Relaxed structures: Pn-3m SiC2N4(110) on P21/m TiS3(10-1)

1 cell of SiC2N4(110) on 2 of TiS3(10-1), with [001] along [010]; the film is strained by +2.5% and +1.7% in the plane and −2.9% along its normal. The learned potential PET-MAD placed the film on the substrate, for up to three pairs of terminations. DFT then relaxed up to 6 Å on each side of the interface, with the rest of the substrate held and the rest of the film rigid, and the same atoms of each slab alone.

The interface (16 C, 32 N, 60 S, 8 Si and 20 Ti atoms), relaxed in r2SCAN+rVV10:
136
Lattice="6.8057 0 0 0 9.5479 0 0 0 53.76" pbc="T T F"
S 0.852 6.166 7.454
S 4.255 6.166 7.454
S 0.847 2.989 7.636
S 4.25 2.989 7.636
S 2.553 8.893 7.775
S 5.955 8.893 7.775
Ti 2.552 4.705 8.304
Ti 5.955 4.705 8.304
Ti 0.85 7.973 9.327
Ti 4.253 7.973 9.327
S 2.553 0.204 9.624
S 5.956 0.204 9.624
S 0.852 3.477 9.632
S 4.255 3.477 9.632
S 2.554 6.388 10.124
S 5.957 6.388 10.124
S 0.851 8.185 11.992
S 4.253 8.185 11.992
S 2.552 1.445 12.38
S 5.955 1.445 12.38
S 0.851 4.786 12.369
S 4.253 4.786 12.369
Ti 2.552 6.562 12.707
Ti 5.955 6.562 12.707
Ti 0.851 0.463 13.91
Ti 4.253 0.463 13.91
S 2.552 2.239 14.247
S 5.955 2.239 14.247
S 0.851 5.58 14.237
S 4.253 5.58 14.237
S 2.552 8.388 14.624
S 5.955 8.388 14.624
S 0.851 0.649 16.557
S 4.253 0.649 16.557
S 2.552 3.457 16.944
S 5.955 3.457 16.944
S 0.851 6.798 16.934
S 4.253 6.798 16.934
Ti 2.552 8.574 17.271
Ti 5.955 8.574 17.271
Ti 0.851 2.474 18.474
Ti 4.253 2.474 18.474
S 2.552 4.25 18.811
S 5.955 4.25 18.811
S 0.851 7.592 18.801
S 4.253 7.592 18.801
S 2.552 0.852 19.188
S 5.955 0.852 19.188
S 0.851 2.661 21.121
S 4.253 2.661 21.121
S 2.552 5.469 21.508
S 5.955 5.469 21.508
S 0.851 8.81 21.498
S 4.253 8.81 21.498
Ti 2.552 1.038 21.835
Ti 5.955 1.038 21.835
Ti 0.851 4.486 23.038
Ti 4.253 4.486 23.038
S 0.851 0.056 23.366
S 4.253 0.056 23.366
S 2.552 6.262 23.376
S 5.955 6.262 23.376
S 2.542 2.858 23.803
S 5.979 2.87 23.803
S 4.238 4.803 25.571
S 0.912 4.771 25.71
S 6.097 7.666 25.965
S 2.58 7.756 26.047
S 4.266 1.48 26.21
Ti 5.888 3.322 26.426
Ti 2.608 3.252 26.581
S 0.891 1.456 26.77
Ti 4.311 6.605 27.349
Ti 0.897 6.639 27.6
S 5.91 8.395 27.856
S 2.642 8.351 28.002
S 4.412 2.318 28.064
S 5.915 5.048 28.191
S 2.703 5.115 28.249
S 1.044 2.558 28.523
N 0.835 6.814 29.772
C 6.569 6.999 30.262
Si 1.672 1.964 30.61
N 5.417 7.277 30.646
N 2.179 0.389 30.756
N 2.855 3.087 30.998
C 3.212 4.214 31.297
C 2.651 8.959 31.295
N 0.262 2.237 31.498
N 3.624 5.277 31.659
Si 4.324 6.821 31.812
N 3.075 7.976 31.839
C 6.525 2.387 32.572
N 5.111 6.849 33.34
C 6.285 7.088 33.53
N 5.961 2.557 33.618
N 0.65 7.343 33.701
C 3.364 0.152 35.014
N 4.114 1.095 35.012
Si 5.003 2.543 35.01
N 4.12 3.995 35.015
C 3.366 4.934 35.016
N 2.592 5.857 35.01
Si 1.717 7.316 35.009
N 2.607 8.765 35.02
N 5.971 2.535 36.383
N 0.737 7.317 36.373
C 6.763 2.54 37.289
C 6.758 7.313 37.283
N 0.751 2.549 38.192
N 5.974 7.311 38.196
C 3.366 0.16 39.573
N 2.592 1.083 39.566
Si 1.717 2.542 39.566
N 2.607 3.991 39.576
C 3.364 4.926 39.571
N 4.114 5.869 39.568
Si 5.003 7.317 39.567
N 4.12 8.769 39.572
N 0.737 2.544 40.93
N 5.971 7.309 40.94
C 6.426 2.304 41.329
C 0.097 7.563 41.636
N 5.294 2.062 41.712
N 1.014 7.928 42.383
N 2.114 5.379 42.997
Si 2.244 7 43.017
C 2.846 4.373 43.123
N 3.446 3.368 43.228
Si 4.652 2.145 43.292
N 3.775 0.656 43.463
C 3.628 9.053 43.56
N 3.495 7.818 43.686
N 5.702 2.484 44.49
C 6.686 1.88 45.045
N 0.812 1.387 45.572

The strained slab of Pn-3m SiC2N4(110) alone (16 C, 32 N and 8 Si atoms), relaxed in r2SCAN+rVV10:
56
Lattice="6.8057 0 0 0 9.5479 0 0 0 28.8" pbc="T T F"
N 0.41 3.649 6.738
N 5.816 5.697 6.747
N 2.426 0.92 6.799
C 6.514 4.671 6.762
N 3.772 8.389 6.792
C 3.1 9.428 6.815
Si 1.622 2.423 7.381
Si 4.596 6.894 7.391
N 2.935 3.455 7.714
C 3.114 4.654 7.705
N 3.292 5.852 7.733
N 0.821 1.839 8.753
N 5.358 7.508 8.766
C 6.69 2.23 9.421
C 6.372 7.416 9.421
N 5.761 2.603 10.082
N 0.569 7.375 10.077
C 3.163 0.2 11.473
N 3.913 1.143 11.471
Si 4.801 2.591 11.47
N 3.919 4.043 11.474
C 3.165 4.982 11.475
N 2.39 5.905 11.469
Si 1.515 7.364 11.468
N 2.405 8.813 11.479
N 5.77 2.583 12.842
N 0.535 7.366 12.832
C 6.561 2.588 13.748
C 6.557 7.361 13.742
N 0.549 2.597 14.651
N 5.773 7.359 14.655
C 3.165 0.208 16.032
N 2.39 1.131 16.026
Si 1.515 2.59 16.025
N 2.405 4.039 16.035
C 3.163 4.974 16.03
N 3.913 5.917 16.027
Si 4.801 7.365 16.026
N 3.919 8.817 16.031
N 0.535 2.592 17.389
N 5.77 7.357 17.399
C 6.224 2.352 17.788
C 6.701 7.611 18.095
N 5.093 2.11 18.171
N 0.813 7.976 18.842
N 1.912 5.427 19.457
Si 2.043 7.048 19.476
C 2.645 4.421 19.582
N 3.244 3.417 19.688
Si 4.451 2.193 19.752
N 3.573 0.704 19.922
C 3.426 9.101 20.019
N 3.293 7.867 20.145
N 5.501 2.532 20.949
C 6.485 1.928 21.504
N 0.611 1.435 22.031
